Relaxed surfaces of GaGeCuS4 (I-4)

Miller indices refer to the conventional cell with roughly a = 5.3 Å, c = 10.1 Å. A slab's termination, or an adsorbate's site, needn't be the most stable one. Unless it was free, the lattice is the bulk crystal's, which may come from another functional.

A (001) slab with CO added as an adsorbate (1 C, 4 Cu, 4 Ga, 4 Ge, 1 O and 16 S atoms), relaxed in RPBE with the first 19 atoms held:
30
Lattice="7.3712 0 0 0 7.3712 0 0 0 25.3554" pbc="T T F"
Cu 5.528 5.528 6.793
S 0.01 1.785 7.21
S 3.676 1.9 7.21
S 3.453 5.493 7.23
S 0.232 5.564 7.23
Ge 0.019 0.067 8.638
Ga 3.669 0.087 8.634
Ga 0.017 3.598 8.634
Ge 3.667 3.618 8.638
S 5.488 3.744 10.034
S 5.569 7.313 10.034
S 1.802 0.057 10.072
S 1.883 3.628 10.072
Cu 5.528 1.843 11.428
Cu 1.843 5.528 11.428
S 3.627 1.802 12.822
S 0.059 1.883 12.822
S 7.314 5.488 12.783
S 3.743 5.569 12.783
Ga 3.775 3.691 14.214
Ge 7.326 3.69 14.213
Ge 3.732 7.365 14.211
Ga 7.283 7.368 14.215
S 5.599 3.701 15.639
S 1.825 3.785 15.599
S 1.863 7.275 15.597
S 5.458 7.357 15.638
Cu 1.932 1.846 16.784
C 2.124 1.851 18.614
O 2.258 1.855 19.754

A (001) slab (4 Cu, 4 Ga, 4 Ge and 16 S atoms), relaxed in RPBE with the first 19 atoms held:
28
Lattice="7.3712 0 0 0 7.3712 0 0 0 25.3554" pbc="T T F"
Cu 5.528 5.528 6.793
S 0.01 1.785 7.21
S 3.676 1.9 7.21
S 3.453 5.493 7.23
S 0.232 5.564 7.23
Ge 0.019 0.067 8.638
Ga 3.669 0.087 8.634
Ga 0.017 3.598 8.634
Ge 3.667 3.618 8.638
S 5.488 3.744 10.034
S 5.569 7.313 10.034
S 1.802 0.057 10.072
S 1.883 3.628 10.072
Cu 5.528 1.843 11.428
Cu 1.843 5.528 11.428
S 3.627 1.802 12.822
S 0.059 1.883 12.822
S 7.314 5.488 12.783
S 3.743 5.569 12.783
Ga 3.773 3.701 14.221
Ge 7.306 3.704 14.217
Ge 3.748 7.353 14.217
Ga 7.281 7.356 14.221
S 5.587 3.696 15.645
S 1.808 3.917 15.626
S 1.873 7.139 15.626
S 5.465 7.361 15.644
Cu 1.842 1.842 16.067
